Relaxed structures from a DFT study of In on Zn's site at the inversion domain boundary of the type IDB* on (10-10) in ZnO (P63mc)

They can include metastable forms and reference structures, such as a clean host or a free molecule. Learned potentials proposed many of the starting structures, and made any amorphous part.

A guest at one site (InO144Zn143, charge +1), relaxed in r2SCAN:
288
Lattice="9.7068 0 0 0 10.4233 0 0 0 33.7427" pbc="T T T"
Zn 3.253 5.168 0.85
Zn 9.69 5.168 0.85
Zn 3.279 10.369 0.799
Zn 9.664 10.369 0.799
O 3.251 3.189 0.856
O 6.471 3.188 0.867
O 9.692 3.189 0.856
Zn 6.471 5.168 0.857
O 0.006 8.4 0.877
O 3.23 8.4 0.877
O 6.471 8.412 0.875
Zn 6.471 10.387 0.855
O 1.618 0.605 1.721
Zn 1.618 2.623 1.747
O 4.845 0.576 1.816
O 8.098 0.576 1.816
Zn 4.86 2.56 1.791
Zn 8.083 2.56 1.791
O 1.618 5.747 1.812
O 4.856 5.797 1.807
O 8.087 5.797 1.807
Zn 1.618 7.708 1.751
Zn 4.858 7.77 1.792
Zn 8.085 7.77 1.792
O 1.618 3.108 3.671
O 4.865 3.19 3.663
O 8.077 3.19 3.663
Zn 1.618 5.122 3.677
Zn 4.868 5.169 3.668
Zn 8.075 5.169 3.668
O 1.618 8.33 3.671
O 4.845 8.398 3.673
O 8.098 8.398 3.673
In 1.618 10.404 3.68
Zn 4.909 10.368 3.674
Zn 8.034 10.368 3.674
O 6.471 0.597 4.636
Zn 3.275 2.627 4.635
Zn 6.471 2.574 4.619
Zn 9.668 2.627 4.635
O 0.004 5.75 4.611
O 3.232 5.75 4.611
O 6.471 5.802 4.613
Zn 3.273 7.707 4.627
Zn 9.67 7.707 4.628
Zn 6.471 7.771 4.609
O 3.307 0.613 4.663
O 9.635 0.613 4.663
O 3.239 3.21 6.493
O 6.471 3.217 6.475
O 9.704 3.21 6.493
Zn 3.237 5.191 6.525
Zn 6.471 5.199 6.505
Zn 9.706 5.191 6.525
O 0.001 8.42 6.458
O 3.235 8.42 6.458
O 6.471 8.426 6.465
Zn 6.471 10.404 6.525
Zn 3.263 10.392 6.581
Zn 9.68 10.392 6.581
O 1.618 0.585 7.403
O 4.869 0.599 7.433
O 8.074 0.599 7.433
Zn 1.618 2.621 7.412
Zn 4.865 2.631 7.421
Zn 8.078 2.631 7.421
O 1.618 5.805 7.407
O 4.855 5.806 7.406
O 8.088 5.806 7.406
Zn 1.618 7.829 7.399
Zn 4.859 7.831 7.401
Zn 8.084 7.831 7.401
Zn 1.618 0.647 9.402
Zn 4.86 0.654 9.417
Zn 8.083 0.654 9.417
O 1.618 2.668 9.362
O 4.855 2.677 9.371
O 8.087 2.677 9.371
Zn 1.618 5.861 9.393
Zn 4.854 5.858 9.391
Zn 8.089 5.858 9.391
O 1.618 7.889 9.351
O 4.853 7.886 9.352
O 8.09 7.886 9.352
O 0.001 0.041 10.289
O 3.235 0.041 10.289
O 6.471 0.038 10.303
Zn 0.002 3.277 10.29
Zn 3.234 3.277 10.29
Zn 6.471 3.282 10.299
O 0.001 5.256 10.284
O 3.235 5.256 10.284
O 6.471 5.259 10.287
Zn 0 8.484 10.283
Zn 3.237 8.484 10.283
Zn 6.471 8.482 10.284
O 0 7.86 12.145
O 3.236 7.86 12.145
O 6.471 7.86 12.147
Zn 0.001 0.674 12.175
Zn 3.235 0.674 12.175
Zn 6.471 0.675 12.185
O 0.001 2.648 12.15
O 3.235 2.648 12.15
O 6.471 2.648 12.156
Zn 0 5.886 12.171
Zn 3.236 5.886 12.171
Zn 6.471 5.887 12.174
O 1.618 0.038 13.083
O 4.851 0.038 13.086
O 8.092 0.038 13.086
Zn 1.618 3.273 13.094
Zn 4.852 3.273 13.095
Zn 8.091 3.273 13.095
O 1.618 5.251 13.08
O 4.853 5.251 13.081
O 8.09 5.251 13.081
Zn 1.618 8.483 13.089
Zn 4.853 8.483 13.09
Zn 8.09 8.483 13.09
O 1.618 7.852 14.947
O 4.853 7.852 14.948
O 8.089 7.852 14.948
Zn 1.618 0.663 14.962
Zn 4.853 0.664 14.964
Zn 8.09 0.664 14.964
O 1.618 2.64 14.95
O 4.853 2.641 14.951
O 8.09 2.641 14.951
Zn 1.618 5.875 14.96
Zn 4.853 5.875 14.96
Zn 8.09 5.875 14.96
O 0.001 0.033 15.883
O 3.235 0.033 15.883
O 6.471 0.033 15.882
Zn 0.001 3.268 15.89
Zn 3.235 3.268 15.89
Zn 6.471 3.268 15.889
O 0.001 5.245 15.881
O 3.236 5.245 15.881
O 6.471 5.245 15.88
Zn 0.001 8.479 15.888
Zn 3.236 8.479 15.888
Zn 6.471 8.479 15.887
O 6.471 2.639 17.75
O 0 7.85 17.749
O 3.236 7.85 17.749
O 6.471 7.85 17.748
Zn 0.001 0.661 17.755
Zn 3.236 0.661 17.755
Zn 6.471 0.661 17.755
O 0 2.639 17.75
O 3.236 2.639 17.75
Zn 0 5.873 17.754
Zn 3.236 5.873 17.754
Zn 6.471 5.873 17.754
O 1.618 0.033 18.681
O 4.854 0.033 18.681
O 8.089 0.033 18.681
Zn 1.618 3.268 18.683
Zn 4.854 3.268 18.683
Zn 8.089 3.268 18.683
O 1.618 5.245 18.68
O 4.854 5.245 18.68
O 8.089 5.245 18.68
Zn 1.618 8.479 18.682
Zn 4.854 8.48 18.682
Zn 8.089 8.48 18.682
Zn 1.618 0.664 20.55
Zn 4.854 0.664 20.549
Zn 8.089 0.664 20.549
O 1.618 2.642 20.55
O 4.854 2.642 20.549
O 8.089 2.642 20.549
Zn 1.618 5.876 20.549
Zn 4.854 5.876 20.549
Zn 8.089 5.876 20.549
O 1.618 7.854 20.549
O 4.854 7.854 20.549
O 8.089 7.854 20.549
O 0 0.039 21.479
O 3.236 0.039 21.479
O 6.471 0.039 21.478
Zn 0 3.277 21.471
Zn 3.236 3.277 21.471
Zn 6.471 3.277 21.471
O 0 5.251 21.479
O 3.236 5.251 21.479
O 6.471 5.251 21.479
Zn 0 8.489 21.471
Zn 3.236 8.489 21.471
Zn 6.471 8.489 21.471
Zn 0.001 0.666 23.35
Zn 3.235 0.666 23.35
Zn 6.471 0.666 23.35
O 0.001 2.646 23.345
O 3.236 2.646 23.345
O 6.471 2.646 23.345
O 0.001 7.857 23.345
O 3.235 7.857 23.345
O 6.471 7.857 23.345
Zn 0.001 5.878 23.351
Zn 3.236 5.878 23.351
Zn 6.471 5.878 23.35
Zn 1.618 3.25 24.248
Zn 4.853 3.25 24.247
Zn 8.089 3.25 24.247
Zn 1.618 8.46 24.249
Zn 4.854 8.46 24.248
Zn 8.089 8.46 24.248
O 1.618 0.064 24.264
O 4.853 0.064 24.263
O 8.089 0.064 24.263
O 1.618 5.277 24.266
O 4.854 5.278 24.265
O 8.089 5.278 24.265
Zn 1.618 0.032 26.224
Zn 4.853 0.032 26.222
Zn 8.09 0.032 26.222
O 1.618 3.215 26.223
O 4.853 3.215 26.221
O 8.09 3.215 26.221
Zn 1.618 5.244 26.226
Zn 4.853 5.244 26.225
Zn 8.09 5.244 26.225
O 1.618 8.426 26.225
O 4.853 8.426 26.224
O 8.09 8.426 26.224
O 0 0.63 27.143
O 3.236 0.63 27.143
O 6.471 0.63 27.139
Zn 0 2.61 27.119
Zn 3.236 2.61 27.119
Zn 6.471 2.61 27.116
O 0 5.841 27.147
O 3.236 5.841 27.147
O 6.471 5.841 27.146
Zn 0 7.821 27.122
Zn 3.236 7.821 27.122
Zn 6.471 7.82 27.12
O 0 3.224 29.01
O 3.236 3.224 29.01
O 6.471 3.225 29.006
Zn 0 5.197 29.003
Zn 3.236 5.197 29.003
Zn 6.471 5.198 29.002
O 0 8.434 29.014
O 3.236 8.434 29.014
O 6.471 8.434 29.012
Zn 3.237 10.408 28.997
Zn 6.471 10.407 28.991
Zn 9.706 10.408 28.997
O 1.618 0.615 29.933
O 4.856 0.615 29.934
O 8.086 0.615 29.934
Zn 1.618 2.593 29.919
Zn 4.856 2.593 29.918
Zn 8.087 2.593 29.918
O 1.618 5.825 29.945
O 4.854 5.826 29.944
O 8.089 5.826 29.944
Zn 1.618 7.802 29.924
Zn 4.854 7.802 29.925
Zn 8.088 7.802 29.925
O 1.618 3.209 31.808
O 4.858 3.211 31.804
O 8.085 3.211 31.804
Zn 1.618 5.186 31.795
Zn 4.857 5.188 31.794
Zn 8.086 5.188 31.794
O 1.618 8.42 31.815
O 4.855 8.421 31.815
O 8.087 8.421 31.815
Zn 1.618 10.395 31.778
Zn 4.865 10.397 31.779
Zn 8.078 10.397 31.779
O 3.24 0.6 32.719
O 6.471 0.599 32.749
O 9.703 0.6 32.719
Zn 3.241 2.579 32.708
Zn 6.471 2.579 32.723
Zn 9.702 2.579 32.708
O 0 5.809 32.746
O 3.236 5.809 32.746
O 6.471 5.81 32.75
Zn 3.238 7.783 32.72
Zn 6.471 7.786 32.732
Zn 9.705 7.783 32.72

A guest at one site (InO144Zn143, charge +1), relaxed in r2SCAN:
288
Lattice="9.7068 0 0 0 10.4233 0 0 0 33.7427" pbc="T T T"
O 3.305 3.21 0.823
O 6.469 3.194 0.848
O 9.633 3.209 0.823
Zn 3.272 5.228 0.844
Zn 9.665 5.229 0.844
Zn 3.27 10.309 0.85
Zn 9.668 10.309 0.849
Zn 6.469 5.175 0.86
O 0.002 8.349 0.873
O 3.229 8.349 0.873
O 6.469 8.399 0.871
Zn 6.469 10.372 0.866
O 1.615 0.507 1.813
O 4.843 0.575 1.809
O 8.095 0.574 1.81
Zn 4.907 2.544 1.814
Zn 8.031 2.544 1.814
In 1.616 2.58 1.81
O 1.615 5.708 1.814
O 4.862 5.79 1.82
O 8.075 5.791 1.82
Zn 1.616 7.721 1.81
Zn 4.866 7.769 1.818
Zn 8.072 7.769 1.818
O 4.844 3.185 3.668
O 8.097 3.185 3.668
Zn 1.617 5.232 3.74
Zn 4.858 5.17 3.694
Zn 8.082 5.17 3.695
O 1.617 8.356 3.672
O 4.855 8.406 3.676
O 8.086 8.406 3.676
Zn 1.617 10.317 3.737
Zn 4.857 10.38 3.694
Zn 8.083 10.38 3.694
O 1.617 3.213 3.765
O 0.005 0.588 4.607
O 3.229 0.588 4.607
O 6.47 0.6 4.609
Zn 6.471 2.571 4.622
O 3.25 5.801 4.627
O 6.47 5.801 4.615
O 9.691 5.801 4.627
Zn 3.252 7.776 4.628
Zn 6.47 7.777 4.621
Zn 9.689 7.776 4.628
Zn 3.278 2.553 4.68
Zn 9.663 2.553 4.68
O 3.241 3.227 6.501
O 6.472 3.225 6.47
O 9.703 3.227 6.501
Zn 3.241 5.208 6.529
Zn 6.472 5.208 6.513
Zn 9.702 5.208 6.529
O 0 8.434 6.475
O 3.237 8.434 6.475
O 6.472 8.435 6.471
Zn 3.238 10.412 6.52
Zn 6.472 10.415 6.508
Zn 9.705 10.412 6.52
O 1.618 0.603 7.403
O 4.856 0.605 7.403
O 8.087 0.605 7.403
Zn 1.619 2.632 7.421
Zn 4.867 2.634 7.421
Zn 8.077 2.634 7.42
O 1.618 5.814 7.408
O 4.859 5.815 7.412
O 8.084 5.815 7.412
Zn 1.618 7.843 7.405
Zn 4.857 7.845 7.407
Zn 8.086 7.845 7.407
Zn 1.62 0.644 9.39
Zn 4.856 0.644 9.389
Zn 8.09 0.644 9.389
O 1.62 2.671 9.369
O 4.858 2.671 9.369
O 8.088 2.671 9.369
Zn 1.619 5.861 9.393
Zn 4.857 5.862 9.394
Zn 8.089 5.862 9.394
O 1.62 7.887 9.359
O 4.856 7.889 9.36
O 8.091 7.889 9.36
O 0.001 0.042 10.284
O 3.238 0.042 10.283
O 6.473 0.043 10.285
Zn 0.001 3.276 10.288
Zn 3.239 3.276 10.288
Zn 6.473 3.277 10.294
O 0.001 5.255 10.285
O 3.238 5.255 10.285
O 6.473 5.255 10.289
Zn 0.002 8.487 10.284
Zn 3.237 8.487 10.284
Zn 6.473 8.487 10.286
O 0.003 7.861 12.148
O 3.238 7.861 12.148
O 6.474 7.861 12.149
Zn 0.002 0.675 12.167
Zn 3.238 0.675 12.167
Zn 6.474 0.675 12.168
O 0.002 2.649 12.151
O 3.239 2.649 12.151
O 6.474 2.648 12.155
Zn 0.003 5.887 12.168
Zn 3.238 5.887 12.168
Zn 6.474 5.888 12.172
O 1.62 0.04 13.079
O 4.856 0.04 13.08
O 8.092 0.04 13.08
Zn 1.62 3.273 13.089
Zn 4.855 3.274 13.091
Zn 8.092 3.274 13.091
O 1.62 5.251 13.08
O 4.855 5.252 13.082
O 8.092 5.252 13.082
Zn 1.62 8.485 13.087
Zn 4.856 8.485 13.088
Zn 8.092 8.485 13.088
O 1.62 2.642 14.949
O 1.62 7.855 14.948
O 4.856 7.855 14.948
O 8.092 7.855 14.948
Zn 1.621 0.665 14.955
Zn 4.856 0.665 14.956
Zn 8.092 0.665 14.956
O 4.856 2.642 14.95
O 8.092 2.642 14.951
Zn 1.621 5.878 14.956
Zn 4.856 5.878 14.957
Zn 8.092 5.878 14.957
O 0.003 0.036 15.88
O 3.238 0.036 15.88
O 6.474 0.036 15.88
Zn 0.003 3.27 15.885
Zn 3.238 3.27 15.885
Zn 6.474 3.27 15.885
O 0.003 5.248 15.88
O 3.238 5.247 15.88
O 6.474 5.248 15.88
Zn 0.003 8.482 15.884
Zn 3.238 8.482 15.884
Zn 6.474 8.482 15.884
Zn 0.002 0.664 17.75
Zn 3.238 0.664 17.75
O 0.002 2.642 17.749
O 3.237 2.641 17.749
O 6.473 2.642 17.749
Zn 0.002 5.876 17.75
Zn 3.238 5.876 17.75
Zn 6.473 5.876 17.75
O 0.002 7.854 17.748
O 3.237 7.854 17.748
O 6.473 7.854 17.748
Zn 6.473 0.664 17.75
O 1.62 0.037 18.68
O 4.855 0.037 18.68
O 8.091 0.037 18.68
Zn 1.62 3.272 18.678
Zn 4.855 3.272 18.678
Zn 8.091 3.272 18.678
O 1.62 5.249 18.679
O 4.855 5.249 18.679
O 8.091 5.249 18.679
Zn 1.62 8.483 18.678
Zn 4.855 8.483 18.678
Zn 8.091 8.483 18.678
Zn 1.619 0.668 20.546
Zn 4.854 0.668 20.546
Zn 8.09 0.668 20.546
O 1.618 2.646 20.547
O 4.854 2.646 20.548
O 8.09 2.646 20.548
Zn 1.619 5.88 20.545
Zn 4.854 5.88 20.545
Zn 8.09 5.88 20.545
O 1.618 7.858 20.548
O 4.854 7.858 20.548
O 8.09 7.858 20.548
O 0.001 0.044 21.479
O 3.236 0.044 21.479
O 6.472 0.044 21.48
Zn 0.001 3.281 21.465
Zn 3.236 3.281 21.465
Zn 6.472 3.281 21.466
O 0.001 5.255 21.477
O 3.236 5.255 21.477
O 6.472 5.255 21.477
Zn 0.001 8.493 21.467
Zn 3.236 8.493 21.467
Zn 6.472 8.493 21.467
Zn 0 0.67 23.348
Zn 3.235 0.67 23.349
Zn 6.471 0.67 23.349
O 0 2.649 23.341
O 3.234 2.649 23.342
O 6.47 2.649 23.342
Zn 0 5.883 23.346
Zn 3.234 5.883 23.346
Zn 6.471 5.883 23.346
O -0.001 7.862 23.344
O 3.234 7.862 23.344
O 6.47 7.862 23.344
Zn 1.617 3.253 24.242
Zn 4.851 3.254 24.239
Zn 8.089 3.254 24.239
Zn 1.617 8.465 24.245
Zn 4.852 8.465 24.244
Zn 8.088 8.465 24.244
O 1.617 0.069 24.268
O 4.853 0.07 24.267
O 8.089 0.07 24.267
O 1.617 5.281 24.264
O 4.852 5.281 24.262
O 8.089 5.281 24.262
Zn 1.616 0.031 26.225
Zn 4.85 0.031 26.225
Zn 8.088 0.031 26.225
O 1.615 3.214 26.219
O 4.848 3.214 26.217
O 8.089 3.214 26.217
Zn 1.616 5.244 26.221
Zn 4.85 5.244 26.219
Zn 8.088 5.244 26.219
O 1.615 8.426 26.223
O 4.85 8.426 26.223
O 8.087 8.426 26.222
O 6.469 0.626 27.149
Zn 3.232 2.606 27.112
Zn 6.469 2.605 27.101
Zn 9.705 2.606 27.112
O 3.233 5.838 27.145
O 6.469 5.84 27.139
O 9.705 5.838 27.145
Zn 3.233 7.818 27.117
Zn 6.469 7.82 27.115
Zn 9.704 7.818 27.117
O 3.233 0.626 27.152
O 9.705 0.626 27.152
O 3.231 3.216 29.009
O 6.468 3.219 28.993
O 9.705 3.216 29.009
Zn 3.233 5.191 28.997
Zn 6.468 5.193 28.99
Zn 9.703 5.191 28.996
O 3.231 8.427 29.013
O 6.468 8.429 29.01
O 9.704 8.427 29.013
Zn 3.231 10.4 29.004
Zn 6.468 10.401 29.001
Zn 9.705 10.399 29.003
O 4.85 0.604 29.948
O 8.087 0.604 29.948
Zn 1.615 2.581 29.913
Zn 4.856 2.581 29.899
Zn 8.08 2.581 29.899
O 1.615 5.812 29.942
O 4.852 5.819 29.936
O 8.084 5.819 29.935
Zn 1.614 7.791 29.92
Zn 4.851 7.797 29.921
Zn 8.085 7.796 29.921
O 1.615 0.605 29.953
O 1.615 3.187 31.819
O 4.865 3.203 31.787
O 8.072 3.203 31.786
Zn 1.615 5.169 31.788
Zn 4.861 5.182 31.782
Zn 8.075 5.181 31.782
O 1.615 8.408 31.81
O 4.851 8.41 31.811
O 8.085 8.41 31.811
Zn 1.615 10.381 31.798
Zn 4.856 10.383 31.795
Zn 8.08 10.384 31.795
Zn 3.261 2.549 32.663
Zn 9.675 2.549 32.663
Zn 6.468 2.562 32.715
O 3.234 5.793 32.728
O 6.468 5.801 32.746
O 9.701 5.793 32.729
Zn 3.234 7.772 32.714
Zn 6.468 7.78 32.733
Zn 9.702 7.772 32.714
O 3.231 0.58 32.761
O 6.468 0.587 32.753
O 9.705 0.58 32.761

A guest at one site (InO144Zn143, charge +1), relaxed in r2SCAN:
288
Lattice="9.7068 0 0 0 10.4233 0 0 0 33.7427" pbc="T T T"
O 0.002 3.101 0.869
O 3.249 3.183 0.862
O 6.462 3.183 0.862
Zn 0.002 5.115 0.873
Zn 3.252 5.163 0.864
Zn 6.459 5.163 0.864
O 0.002 8.324 0.87
O 3.23 8.391 0.873
O 6.481 8.391 0.873
In 0.002 10.397 0.873
Zn 3.294 10.361 0.868
Zn 6.417 10.361 0.869
O 4.856 0.589 1.834
Zn 1.659 2.622 1.839
Zn 4.856 2.57 1.823
Zn 8.053 2.622 1.839
O 1.616 5.743 1.81
O 8.095 5.743 1.81
O 4.856 5.794 1.812
Zn 1.657 7.703 1.834
Zn 8.054 7.703 1.834
Zn 4.856 7.766 1.817
O 1.691 0.604 1.86
O 8.02 0.604 1.86
O 1.622 3.192 3.697
O 4.855 3.2 3.679
O 8.089 3.192 3.697
Zn 1.621 5.171 3.714
Zn 4.855 5.179 3.696
Zn 8.09 5.171 3.714
O 1.618 8.402 3.665
O 4.855 8.409 3.672
O 8.092 8.402 3.665
Zn 4.855 10.385 3.714
Zn 1.649 10.372 3.766
Zn 8.062 10.372 3.767
O 0.002 0.587 4.608
O 3.252 0.603 4.64
O 6.459 0.603 4.64
Zn 0.002 2.566 4.633
Zn 3.248 2.578 4.639
Zn 6.462 2.578 4.638
O 0.002 5.808 4.616
O 3.239 5.81 4.615
O 6.472 5.81 4.615
Zn 0.002 7.778 4.622
Zn 3.243 7.781 4.625
Zn 6.467 7.781 4.625
O 0.001 3.222 6.48
O 3.239 3.228 6.486
O 6.47 3.228 6.486
Zn 0.001 5.203 6.516
Zn 3.238 5.208 6.515
Zn 6.471 5.208 6.515
O 0.001 8.438 6.468
O 3.236 8.437 6.473
O 6.473 8.437 6.473
Zn 0.001 10.417 6.524
Zn 3.243 10.416 6.538
Zn 6.467 10.416 6.538
O 1.617 0.605 7.409
O 4.855 0.607 7.425
O 8.092 0.605 7.409
Zn 1.62 2.637 7.411
Zn 4.855 2.638 7.419
Zn 8.089 2.637 7.411
O 1.618 5.815 7.404
O 4.855 5.817 7.407
O 8.091 5.815 7.404
Zn 1.618 7.843 7.402
Zn 4.855 7.844 7.405
Zn 8.091 7.843 7.402
Zn 1.616 0.651 9.393
Zn 4.853 0.653 9.405
Zn 8.089 0.651 9.393
O 1.617 2.676 9.364
O 4.853 2.678 9.371
O 8.088 2.676 9.364
Zn 1.617 5.861 9.387
Zn 4.853 5.862 9.389
Zn 8.089 5.861 9.387
O 1.617 7.889 9.356
O 4.853 7.889 9.359
O 8.089 7.889 9.356
O -0.001 0.044 10.286
O 3.232 0.044 10.289
O 6.473 0.044 10.289
Zn -0.001 3.278 10.286
Zn 3.233 3.28 10.288
Zn 6.473 3.28 10.288
O -0.001 5.257 10.283
O 3.234 5.259 10.284
O 6.471 5.259 10.284
Zn -0.001 8.488 10.281
Zn 3.234 8.488 10.282
Zn 6.471 8.488 10.282
O 9.705 2.65 12.149
O 3.234 7.862 12.147
O 6.47 7.862 12.147
O 9.705 7.862 12.146
Zn 3.233 0.676 12.17
Zn 6.471 0.676 12.17
Zn 9.706 0.676 12.167
O 3.234 2.65 12.151
O 6.47 2.65 12.151
Zn 3.234 5.888 12.166
Zn 6.47 5.888 12.166
Zn 9.706 5.888 12.165
O 1.616 0.04 13.081
O 4.852 0.04 13.08
O 8.089 0.04 13.081
Zn 1.616 3.275 13.088
Zn 4.852 3.274 13.087
Zn 8.088 3.275 13.088
O 1.616 5.252 13.079
O 4.852 5.252 13.079
O 8.088 5.252 13.079
Zn 1.616 8.485 13.085
Zn 4.852 8.486 13.085
Zn 8.088 8.485 13.085
O 1.616 2.642 14.949
O 4.852 2.642 14.948
O 8.087 2.642 14.949
O 1.616 7.854 14.947
O 4.852 7.854 14.946
O 8.087 7.854 14.947
Zn 1.616 0.665 14.955
Zn 4.852 0.665 14.955
Zn 8.088 0.665 14.955
Zn 1.616 5.877 14.954
Zn 4.852 5.877 14.953
Zn 8.087 5.877 14.954
O 3.234 0.035 15.879
O 6.469 0.035 15.879
O 9.705 0.035 15.879
Zn 3.234 3.269 15.882
Zn 6.469 3.269 15.882
Zn 9.705 3.27 15.883
O 3.234 5.247 15.878
O 6.469 5.247 15.878
O 9.705 5.247 15.878
Zn 3.234 8.481 15.881
Zn 6.469 8.481 15.881
Zn 9.705 8.481 15.881
Zn 3.234 0.663 17.747
Zn 6.47 0.663 17.747
Zn 9.705 0.663 17.747
O 3.234 2.64 17.747
O 6.47 2.641 17.747
O 9.705 2.64 17.747
Zn 3.234 5.875 17.746
Zn 6.469 5.875 17.746
Zn 9.705 5.875 17.747
O 3.234 7.852 17.747
O 6.47 7.852 17.747
O 9.705 7.852 17.747
O 1.616 0.035 18.677
O 4.852 0.035 18.677
O 8.087 0.035 18.677
Zn 1.616 3.271 18.675
Zn 4.852 3.271 18.675
Zn 8.087 3.271 18.675
O 1.616 5.247 18.678
O 4.852 5.247 18.678
O 8.087 5.248 18.678
Zn 1.616 8.482 18.675
Zn 4.852 8.482 18.675
Zn 8.087 8.482 18.675
Zn 1.616 0.667 20.541
Zn 4.852 0.667 20.54
Zn 8.088 0.667 20.541
O 1.616 2.645 20.546
O 4.852 2.645 20.546
O 8.088 2.645 20.546
Zn 1.616 5.879 20.542
Zn 4.852 5.879 20.542
Zn 8.088 5.879 20.542
O 1.616 7.856 20.546
O 4.852 7.856 20.546
O 8.088 7.856 20.546
O 3.234 0.042 21.474
O 6.47 0.042 21.474
O 9.706 0.042 21.475
Zn 3.234 3.28 21.461
Zn 6.47 3.28 21.461
Zn 9.706 3.28 21.463
O 3.234 5.254 21.476
O 6.47 5.254 21.476
O 9.706 5.254 21.477
Zn 3.234 8.492 21.462
Zn 6.47 8.492 21.462
Zn 9.706 8.492 21.463
Zn -0.001 0.67 23.342
Zn 3.234 0.67 23.34
Zn 6.471 0.67 23.34
O 0 2.649 23.341
O 3.235 2.649 23.34
O 6.471 2.649 23.34
Zn -0.001 5.882 23.344
Zn 3.234 5.882 23.343
Zn 6.471 5.882 23.343
O 0 7.861 23.342
O 3.234 7.86 23.341
O 6.472 7.86 23.341
Zn 1.617 3.255 24.238
Zn 4.853 3.256 24.235
Zn 8.089 3.255 24.238
Zn 1.617 8.464 24.24
Zn 4.853 8.462 24.238
Zn 8.088 8.464 24.24
O 1.618 0.068 24.259
O 4.853 0.066 24.255
O 8.088 0.068 24.259
O 1.617 5.282 24.263
O 4.853 5.283 24.261
O 8.089 5.282 24.263
Zn 1.62 0.033 26.214
Zn 4.855 0.033 26.208
Zn 8.089 0.033 26.214
O 1.619 3.215 26.217
O 4.855 3.216 26.213
O 8.09 3.215 26.217
Zn 1.619 5.244 26.22
Zn 4.855 5.245 26.217
Zn 8.09 5.244 26.22
O 1.619 8.427 26.221
O 4.855 8.426 26.219
O 8.09 8.427 26.221
O 0.001 0.628 27.135
O 3.24 0.628 27.136
O 6.47 0.628 27.136
Zn 0.001 2.608 27.107
Zn 3.239 2.609 27.106
Zn 6.471 2.609 27.106
O 0.001 5.838 27.146
O 3.237 5.839 27.145
O 6.472 5.839 27.145
Zn 0.001 7.817 27.112
Zn 3.238 7.818 27.112
Zn 6.472 7.818 27.112
O 0.002 3.213 29.006
O 3.242 3.215 29.002
O 6.469 3.215 29.002
Zn 0.002 5.187 28.997
Zn 3.241 5.189 28.997
Zn 6.47 5.189 28.997
O 0.002 8.423 29.013
O 3.239 8.424 29.012
O 6.471 8.424 29.012
Zn 0.002 10.395 28.98
Zn 3.249 10.397 28.981
Zn 6.461 10.397 28.981
O 1.624 0.603 29.916
O 4.855 0.601 29.946
O 8.086 0.603 29.916
Zn 1.625 2.583 29.903
Zn 4.855 2.582 29.918
Zn 8.086 2.583 29.903
O 1.62 5.812 29.943
O 4.855 5.812 29.947
O 8.09 5.811 29.943
Zn 1.622 7.786 29.915
Zn 4.855 7.789 29.927
Zn 8.089 7.786 29.915
Zn 1.664 10.367 31.738
Zn 8.048 10.367 31.738
O 1.635 3.187 31.796
O 4.856 3.187 31.807
O 8.076 3.187 31.796
Zn 1.637 5.166 31.79
Zn 4.856 5.166 31.797
Zn 8.074 5.166 31.79
O 1.614 8.399 31.817
O 4.856 8.41 31.815
O 8.097 8.399 31.817
Zn 4.856 10.385 31.794
O 0.002 0.602 32.659
Zn 0.002 2.621 32.687
Zn 3.244 2.558 32.732
Zn 6.468 2.558 32.732
O 3.24 5.794 32.748
O 6.471 5.794 32.748
Zn 0.002 7.705 32.692
Zn 3.242 7.768 32.734
Zn 6.469 7.768 32.734
O 3.23 0.573 32.756
O 6.482 0.573 32.756
O 0.002 5.744 32.752
